Relaxed point defects in SnMg14Te16 (Cm)

Each is one defect in a periodic cell, named by the atoms that it adds and removes. Nearby atoms may have rearranged, and its site needn't be the most stable one. Unless it was free, the lattice is the bulk crystal's, which may come from another functional.

One interstitial Ag atom (AgMg28Sn2Te32, net moment 1 μB), relaxed in r2SCAN+rVV10 with the lattice free:
63
Lattice="12.858 0 -0.0126 0.0068 9.1076 9.0911 12.8716 0 18.1695" pbc="T T T"
Mg 9.612 2.256 2.296
Te 11.246 2.244 4.494
Te 4.835 2.256 4.483
Mg 12.838 4.498 4.483
Mg 16.029 2.191 6.681
Te 8.026 4.528 6.74
Mg 9.705 2.341 6.753
Te 1.63 4.509 6.773
Te 17.696 2.221 9.038
Mg 12.902 4.438 9.038
Mg 6.508 4.567 9.037
Te 11.181 6.661 9.035
Te 4.846 6.785 9.018
Te 11.232 2.21 9.061
Mg 9.607 2.212 11.32
Te 8.022 4.495 11.338
Te 14.501 4.487 11.303
Mg 3.249 6.762 11.282
Te 8.037 9.069 11.268
Mg 9.618 6.775 11.387
Te 1.678 9.069 11.404
Mg 16.12 2.212 11.509
Mg 6.373 9.069 13.488
Te 17.838 2.049 13.583
Te 11.249 2.232 13.578
Mg 19.197 4.401 13.575
Mg 12.845 4.533 13.574
Te 4.842 6.775 13.574
Te 11.253 6.788 13.585
Ag 12.836 9.069 13.619
Mg 16.205 2.306 15.737
Mg 22.417 2.143 15.799
Te 20.891 4.503 15.818
Mg 9.712 6.69 15.844
Mg 16.036 6.84 15.772
Te 8.063 9.069 15.828
Te 14.494 4.522 15.851
Te 14.473 9.069 15.869
Te 17.71 2.246 18.097
Te 11.188 2.371 18.126
Mg 19.373 4.464 18.116
Mg 12.908 4.593 18.129
Te 17.703 6.81 18.129
Mg 12.892 9.069 18.114
Te 11.239 6.821 18.152
Sn 6.523 9.069 18.193
Mg 16.113 2.27 20.36
Te 14.508 4.544 20.394
Te 20.887 4.537 20.417
Mg 22.472 6.819 20.398
Te 14.493 9.069 20.387
Mg 16.126 6.819 20.6
Te 20.734 9.069 20.575
Mg 12.848 9.069 22.625
Mg 19.204 4.63 22.666
Te 11.256 6.8 22.669
Te 17.845 6.982 22.674
Te 20.818 9.069 24.716
Mg 16.212 6.725 24.828
Te 14.591 9.069 24.834
Mg 22.424 6.888 24.89
Mg 19.382 9.069 27.049
Sn 12.897 9.069 27.216
